Relaxed structures from a DFT study of one Zr atom on free-standing pristine monolayer 1T-ZrS2

They can include metastable forms and reference structures, such as a clean host or a free molecule. Learned potentials proposed many of the starting structures, and made any amorphous part.

A slab (S32Zr17), relaxed in r2SCAN+rVV10:
49
Lattice="14.7135 0 0 -7.3568 12.7423 0 0 0 17" pbc="T T F"
S 0.925 2.672 6.532
S 11.949 2.667 6.55
S 4.585 9.012 6.532
S 8.305 9.02 6.536
S -4.578 12.19 6.536
S 6.451 12.203 6.543
S 4.616 2.65 6.551
S 8.265 2.661 6.559
S -0.918 5.838 6.588
S 2.758 5.841 6.57
S 6.449 5.826 6.551
S 10.113 5.833 6.58
S -2.755 9.024 6.576
S 0.922 9.025 6.588
S -0.915 12.217 6.581
S 2.745 12.21 6.55
Zr -0.919 1.631 7.917
Zr 4.565 11.13 7.917
Zr 2.777 1.584 7.954
Zr 6.414 1.59 8.033
Zr 10.055 1.628 7.957
Zr -2.769 4.801 8.02
Zr 0.934 4.777 8.026
Zr 4.589 4.784 8.018
Zr 8.267 4.8 8.033
Zr -0.927 7.968 8.017
Zr 2.766 7.952 8.026
Zr 6.453 7.952 7.953
Zr 10.089 7.986 7.992
Zr 0.895 11.146 8.02
Zr -2.791 11.161 7.992
Zr 8.254 11.162 8.014
S 2.764 3.716 9.448
S 4.601 6.898 9.447
S 4.586 0.53 9.461
S 8.287 0.537 9.455
S 0.999 0.61 9.516
S 11.907 0.558 9.512
S -0.92 3.677 9.451
S 6.435 3.718 9.463
S 10.116 3.704 9.454
S -2.765 6.903 9.455
S 0.921 6.901 9.461
S 8.271 6.913 9.461
S 6.409 9.978 9.515
S -4.62 10.1 9.473
S -0.923 10.093 9.455
S 2.794 10.107 9.452
Zr 6.469 12.192 10.468

A slab (S32Zr17), relaxed in r2SCAN+rVV10:
49
Lattice="14.7135 0 0 -7.3568 12.7423 0 0 0 17" pbc="T T F"
S 8.276 8.967 6.448
S -4.549 12.241 6.444
S 6.386 12.242 6.443
S 0.918 2.656 6.541
S 4.655 2.668 6.538
S 11.894 2.67 6.538
S 2.771 5.832 6.548
S 6.456 5.783 6.54
S 10.094 5.784 6.544
S -2.763 9.026 6.545
S 0.916 9.041 6.547
S 4.598 9.025 6.539
S -0.883 12.259 6.537
S 2.717 12.26 6.534
S 8.274 2.658 6.617
S -0.936 5.833 6.552
Zr 8.274 11.151 7.76
Zr 2.835 1.627 7.883
Zr 13.714 1.627 7.883
Zr 6.446 7.88 7.885
Zr 10.103 7.88 7.891
Zr -2.694 11.203 7.884
Zr 4.528 11.203 7.879
Zr -2.744 4.789 8.036
Zr 0.918 4.781 7.986
Zr 4.578 4.789 8.031
Zr -0.921 7.965 7.987
Zr 2.758 7.966 7.982
Zr 0.917 11.131 8.027
Zr 6.457 1.608 8.079
Zr 10.091 1.607 8.077
Zr 8.273 4.754 8.084
S 4.554 0.508 9.422
S 11.994 0.506 9.419
S -0.913 3.685 9.428
S 2.75 3.687 9.427
S -2.782 6.925 9.432
S 0.92 6.904 9.426
S 4.617 6.925 9.427
S 8.273 6.952 9.427
S -0.95 10.099 9.426
S 2.787 10.098 9.423
S 8.275 0.519 9.506
S 0.918 0.566 9.462
S 6.423 3.723 9.511
S 10.125 3.721 9.511
S -4.571 10.074 9.466
S 6.403 10.072 9.461
Zr 8.27 11.151 10.557

A slab (S32Zr17), relaxed in r2SCAN+rVV10:
49
Lattice="14.7135 0 0 -7.3568 12.7423 0 0 0 17" pbc="T T F"
S 0.934 2.603 6.534
S 4.619 2.591 6.537
S 11.941 2.61 6.549
S -0.925 5.809 6.549
S 2.766 5.814 6.533
S -4.57 12.16 6.537
S 6.426 12.153 6.533
S 8.281 2.618 6.583
S 6.456 5.793 6.555
S 10.101 5.805 6.56
S -2.763 8.975 6.582
S 0.921 8.98 6.587
S 4.599 8.982 6.571
S 8.289 8.968 6.554
S -0.917 12.166 6.577
S 2.762 12.168 6.588
Zr 13.764 1.531 7.914
Zr 0.921 4.769 7.915
Zr 10.091 1.547 8.021
Zr 2.733 1.565 8.012
Zr 6.404 1.561 7.994
Zr 4.617 4.727 7.955
Zr 8.252 4.732 8.038
Zr 11.893 4.771 7.953
Zr -0.93 7.943 8.02
Zr 2.772 7.918 8.026
Zr 6.427 7.926 8.023
Zr 10.106 7.942 8.037
Zr -2.785 11.129 7.994
Zr 0.913 11.11 8.017
Zr 4.606 11.095 8.026
Zr 8.293 11.093 7.954
S 0.92 6.816 9.45
S 6.439 10.041 9.45
S 0.891 0.379 9.516
S 4.573 0.502 9.474
S 8.273 0.492 9.455
S 11.993 0.509 9.45
S -0.968 3.701 9.51
S 6.424 3.672 9.463
S 10.129 3.679 9.456
S 2.838 3.752 9.517
S -2.757 6.845 9.455
S 4.601 6.859 9.45
S 8.274 6.86 9.468
S -0.926 10.044 9.455
S 2.76 10.044 9.461
S -4.603 10.056 9.463
Zr 0.951 2.593 10.467

A slab (S32Zr17), relaxed in r2SCAN+rVV10:
49
Lattice="14.7135 0 0 -7.3568 12.7423 0 0 0 17" pbc="T T F"
S 6.53 11.831 6.278
S 8.313 8.252 6.394
S 4.562 8.767 6.641
S 2.69 12.354 6.799
S -2.802 9.143 6.911
S 0.874 9.057 6.852
S 10.115 5.553 7.031
S 6.412 5.529 7.078
S -1.057 12.316 7.07
S 8.249 2.583 7.172
S 2.695 5.653 7.201
S -0.868 5.781 7.199
Zr 8.531 10.457 7.332
S -4.848 12.593 7.384
S 4.429 2.612 7.453
S 12.232 2.718 7.518
Zr 4.594 10.995 7.753
S 0.644 2.535 7.871
Zr 6.464 7.79 8.153
Zr 10.183 7.757 8.286
Zr -0.973 8.025 8.343
Zr 2.729 7.963 8.265
Zr 0.922 11.158 8.303
Zr 14.711 0 8.501
Zr 10.153 1.592 8.455
Zr -2.8 11.153 8.544
Zr 6.431 1.587 8.696
Zr 8.325 4.72 8.656
Zr 4.623 4.781 8.733
Zr -2.83 4.987 8.713
Zr 0.887 4.953 8.844
S 6.708 10.208 9.129
Zr 2.759 1.75 9.246
S -4.88 10.026 9.482
S 2.924 10.134 9.546
S 12.202 0.152 9.616
Zr -1.177 2.287 9.669
S 8.22 6.965 9.799
S 4.658 7.092 9.798
S -0.897 10.162 9.826
S 8.41 0.429 9.929
S 0.94 7.215 9.92
S -2.762 7.193 9.968
S 10.154 3.603 10.088
S 6.478 3.688 10.147
S 4.664 0.392 10.2
S 2.79 3.978 10.357
S -0.962 4.493 10.604
S 0.825 0.912 10.722

A slab (S32Zr17, net moment 2 μB), relaxed in r2SCAN+rVV10:
49
Lattice="14.7135 0 0 -7.3568 12.7423 0 0 0 17" pbc="T T F"
Zr 0.917 0.532 6.688
S 4.676 2.702 7.205
S 11.874 2.701 7.206
S 0.919 2.885 7.227
S 8.274 8.934 7.205
S -4.402 12.098 7.227
S 6.237 12.097 7.228
S 8.275 2.671 7.313
S 6.447 5.834 7.314
S 10.101 5.833 7.313
S -0.918 5.892 7.366
S 2.753 5.893 7.367
S -2.715 9.004 7.366
S 0.918 9.026 7.41
S 4.55 9.004 7.367
S -0.879 12.184 7.366
S 2.715 12.184 7.366
Zr 2.969 1.717 8.696
Zr 13.578 1.717 8.697
Zr 8.274 10.905 8.696
Zr 6.478 1.58 8.758
Zr 10.069 1.579 8.758
Zr -2.771 4.825 8.758
Zr 0.919 4.807 8.828
Zr 4.606 4.825 8.759
Zr 8.276 4.779 8.81
Zr -4.566 7.935 8.758
Zr 6.401 7.933 8.76
Zr -2.737 11.137 8.827
Zr 4.573 11.135 8.828
Zr -0.911 7.971 8.857
Zr 2.746 7.972 8.859
Zr 0.917 11.138 8.857
S 0.917 0.532 9.517
S 4.634 0.583 10.22
S 8.275 0.566 10.241
S 11.916 0.583 10.221
S -0.984 3.723 10.221
S 2.82 3.723 10.221
S 6.434 3.716 10.199
S 10.115 3.717 10.199
S -2.79 6.886 10.241
S 4.626 6.886 10.242
S 8.275 6.905 10.199
S -4.625 10.031 10.22
S 6.462 10.032 10.222
S 0.917 6.899 10.312
S -0.925 10.091 10.311
S 2.76 10.091 10.312

A slab (S32Zr17), relaxed in r2SCAN+rVV10:
49
Lattice="14.7135 0 0 -7.3568 12.7423 0 0 0 17" pbc="T T F"
S 8.153 8.588 6.613
S -4.273 12.551 6.613
S -2.832 9.077 6.83
S -0.98 5.807 6.937
S 0.925 9.107 6.937
S 10.066 5.699 6.973
S 2.74 5.86 6.986
S -0.815 12.338 6.975
S 0.813 2.589 7.14
S 4.622 2.705 7.079
S 6.412 5.807 7.079
S 4.61 9.163 7.14
Zr -5.946 10.875 7.117
S 8.306 2.646 7.168
S 11.958 2.584 7.195
S 2.828 12.255 7.195
S 6.682 12.079 7.653
Zr 10.095 7.834 8.225
Zr -2.65 11.244 8.226
Zr -0.968 8.001 8.288
Zr 0.877 4.861 8.397
Zr 2.671 7.97 8.397
Zr 2.787 1.725 8.499
Zr 4.565 4.804 8.503
Zr 11.923 4.807 8.498
Zr 6.344 7.885 8.498
Zr 0.888 11.178 8.499
Zr 6.458 1.639 8.604
Zr 8.254 4.747 8.603
Zr 10.099 1.611 8.709
Zr -0.964 1.776 8.774
Zr 4.425 11.107 8.773
S -4.907 10.274 9.346
S -2.827 7.026 9.803
S 0.824 6.967 9.83
S -1.055 10.097 9.803
S 4.521 0.447 9.859
S 2.716 3.804 9.923
S 4.509 6.908 9.922
S 8.317 7.024 9.858
Zr 7.722 11.48 9.881
S 6.392 3.752 10.017
S -0.936 3.913 10.025
S 2.589 10.017 10.025
S 8.206 0.503 10.062
S 10.112 3.804 10.061
S 11.962 0.535 10.167
S 0.978 1.024 10.387
S 6.048 9.804 10.385

A slab (S32Zr17, net moment 2 μB), relaxed in r2SCAN+rVV10:
49
Lattice="14.7135 0 0 -7.3568 12.7423 0 0 0 17" pbc="T T F"
S 1.302 2.94 6.615
S 6.371 11.719 6.614
S -4.614 12.209 6.832
S -2.762 8.939 6.938
S -0.857 12.239 6.938
S 4.76 2.726 6.975
S 8.285 8.83 6.975
S 0.958 8.991 6.985
Zr -0.371 1.264 7.118
S -0.968 5.72 7.141
S 2.84 5.836 7.078
S 4.632 8.938 7.078
S 2.828 12.295 7.14
S 8.403 2.645 7.196
S 10.177 5.716 7.195
S 6.526 5.776 7.167
S 12.257 2.468 7.654
Zr 2.925 1.635 8.227
Zr 8.312 10.966 8.227
Zr -2.75 11.132 8.29
Zr -0.904 7.995 8.398
Zr 0.889 11.102 8.397
Zr 6.462 1.566 8.501
Zr 1.006 4.858 8.501
Zr -4.573 7.937 8.499
Zr 2.784 7.937 8.5
Zr 4.561 11.016 8.5
Zr 4.678 4.773 8.603
Zr 6.472 7.879 8.603
Zr 8.318 4.742 8.71
Zr 9.999 1.497 8.773
Zr -2.745 4.908 8.774
S 0.667 0.664 9.347
S 4.52 0.486 9.805
S -0.959 10.098 9.833
S -4.609 10.158 9.804
Zr 13.295 1.868 9.882
S 2.739 3.58 9.86
S 0.936 6.936 9.923
S 2.727 10.039 9.922
S 6.535 10.155 9.859
S 8.164 0.406 10.026
S 4.609 6.883 10.016
S -2.718 7.044 10.026
S 6.424 3.635 10.062
S 8.329 6.936 10.062
S 10.181 3.666 10.169
S 11.622 0.193 10.386
S -0.804 4.155 10.386

A slab (S32Zr17), relaxed in r2SCAN+rVV10:
49
Lattice="14.7135 0 0 -7.3568 12.7423 0 0 0 17" pbc="T T F"
S 1.307 2.942 6.614
S 6.376 11.721 6.614
S -4.609 12.21 6.831
S -2.757 8.943 6.937
S -0.851 12.242 6.938
S 4.766 2.729 6.973
S 8.29 8.834 6.974
S 0.964 8.995 6.984
Zr -0.366 1.266 7.118
S -0.962 5.723 7.14
S 2.846 5.839 7.077
S 4.637 8.942 7.077
S 2.834 12.297 7.14
S 8.408 2.647 7.195
S 10.181 5.718 7.194
S 6.532 5.78 7.167
S 12.261 2.472 7.652
Zr 2.93 1.637 8.226
Zr 8.318 10.969 8.227
Zr -2.745 11.138 8.29
Zr -0.9 7.999 8.396
Zr 0.895 11.103 8.397
Zr 6.467 1.569 8.499
Zr 1.011 4.862 8.5
Zr -4.567 7.942 8.499
Zr 2.79 7.941 8.501
Zr 4.568 11.019 8.5
Zr 4.682 4.775 8.601
Zr 6.476 7.882 8.602
Zr 8.323 4.747 8.71
Zr 10.004 1.499 8.772
Zr -2.741 4.912 8.772
S 0.674 0.667 9.346
S 4.526 0.49 9.805
S -0.953 10.101 9.831
S -4.604 10.16 9.805
Zr 13.3 1.872 9.881
S 2.745 3.583 9.858
S 0.94 6.939 9.921
S 2.732 10.042 9.922
S 6.541 10.157 9.86
S 8.169 0.409 10.025
S 4.614 6.886 10.015
S -2.711 7.047 10.024
S 6.43 3.639 10.06
S 8.335 6.939 10.061
S 10.187 3.668 10.166
S 11.628 0.195 10.386
S -0.798 4.159 10.385
